Relaxed crystal structures

Na4Ni5O10 (P-1), relaxed in HSE06:
{"group": "P-1", "cell": {"a": 5.112, "b": 6.277, "c": 6.851, "alpha": 110.54, "beta": 96.37, "gamma": 106.24}, "sites": [["Na", "2i", 0.1855, 0.8772, 0.3728], ["Na", "2i", 0.3986, 0.3055, 0.8108], ["Ni", "1a", 0, 0, 0], ["Ni", "2i", 0.2033, 0.4032, 0.4027], ["Ni", "2i", 0.398, 0.7996, 0.7957], ["O", "2i", 0.1006, 0.9005, 0.7107], ["O", "2i", 0.1317, 0.4901, 0.6741], ["O", "2i", 0.3183, 0.3182, 0.143], ["O", "2i", 0.3349, 0.8876, 0.0733], ["O", "2i", 0.4755, 0.7207, 0.5243]]}

NaRuO3 (Pnma), relaxed in HSE06:
{"group": "Pnma", "cell": {"a": 5.328, "b": 7.508, "c": 5.281}, "sites": [["Na", "4c", 0.0342, 0.25, 0.9928], ["Ru", "4b", 0, 0, 0.5], ["O", "4c", 0.488, 0.25, 0.0753], ["O", "8d", 0.2897, 0.0383, 0.7088]]}

NaCoO2 (Pna21), relaxed in HSE06:
{"group": "Pna2_1", "cell": {"a": 5.746, "b": 6.897, "c": 5.397}, "sites": [["Na", "4a", 0.4217, 0.1232, 0.49], ["Co", "4a", 0.064, 0.1276, -0.0016], ["O", "4a", 0.054, 0.0859, 0.3364], ["O", "4a", 0.3743, 0.1631, 0.9227]]}

NaFeO2 (P3121), relaxed in HSE06:
{"group": "P3_121", "cell": {"a": 5.472, "c": 6.212}, "sites": [["Na", "3b", 0.3394, 0, "5/6"], ["Fe", "3a", 0.4268, 0, "1/3"], ["O", "6c", 0.4149, 0.3071, 0.2216]]}

NaFeO2 (Fdd2), relaxed in HSE06:
{"group": "Fdd2", "cell": {"a": 10.749, "b": 15.751, "c": 5.513}, "sites": [["Na", "16b", 0.0076, 0.0954, 0.015], ["Fe", "16b", 0.75, 0.0597, 0.2562], ["O", "16b", 0.8277, 0.0108, -0.0145], ["O", "16b", 0.8758, 0.1194, 0.4023]]}

LiFeO2 (Fdd2), relaxed in HSE06:
{"group": "Fdd2", "cell": {"a": 10.56, "b": 14.178, "c": 5.475}, "sites": [["Li", "16b", -0.0433, 0.1106, 0.015], ["Fe", "16b", 0.7116, 0.0602, 0.2851], ["O", "16b", 0.7958, 0.051, -0.0178], ["O", "16b", 0.8044, 0.1403, 0.4802]]}

NaFeO2 (P213), relaxed in HSE06:
{"group": "P2_13", "cell": {"a": 7.771}, "sites": [["Na", "4a", 0.5071, 0.5071, 0.5071], ["Na", "4a", 0.7877, 0.7877, 0.7877], ["Fe", "4a", 0.2939, 0.2939, 0.2939], ["Fe", "4a", 0.0231, 0.0231, 0.0231], ["O", "4a", 0.1589, 0.1589, 0.1589], ["O", "12b", 0.6241, 0.6926, 1.0047]]}

NaNiO2 (P3121), relaxed in HSE06:
{"group": "P3_121", "cell": {"a": 5.391, "c": 6.097}, "sites": [["Na", "3b", 0.3383, 0, "5/6"], ["Ni", "3a", 0.4293, 0, "1/3"], ["O", "6c", 0.4124, 0.3022, 0.2218]]}

NaNiO2 (Pna21), relaxed in HSE06:
{"group": "Pna2_1", "cell": {"a": 5.546, "b": 7.118, "c": 5.301}, "sites": [["Na", "4a", 0.4273, 0.1224, 0.49], ["Ni", "4a", 0.0636, 0.1274, 0.0055], ["O", "4a", 0.0383, 0.086, 0.3464], ["O", "4a", 0.3835, 0.1646, 0.9272]]}

CsNiO2 (P41212), relaxed in HSE06:
{"group": "P4_12_12", "cell": {"a": 5.868, "c": 8.301}, "sites": [["Cs", "4a", 0.7704, 0.7704, 0], ["Ni", "4a", 0.2292, 0.2292, 0], ["O", "8b", 0.4463, 0.2504, 0.8428]]}

KNiO2 (P41212), relaxed in HSE06:
{"group": "P4_12_12", "cell": {"a": 5.55, "c": 8.013}, "sites": [["K", "4a", 0.771, 0.771, 0], ["Ni", "4a", 0.2088, 0.2088, 0], ["O", "8b", 0.3922, 0.2573, 0.8143]]}
